Relaxed crystal structures

ScO (Pmmn), relaxed in PBEsol:
{"group": "Pmmn", "origin": 2, "cell": {"a": 3.438, "b": 10.138, "c": 4.873}, "sites": [["Sc", "2a", 0.25, 0.25, 0.1869], ["Sc", "4e", 0.25, 0.5747, 0.2756], ["O", "2b", 0.25, 0.75, 0.0451], ["O", "4e", 0.25, 0.1071, 0.4916]]}
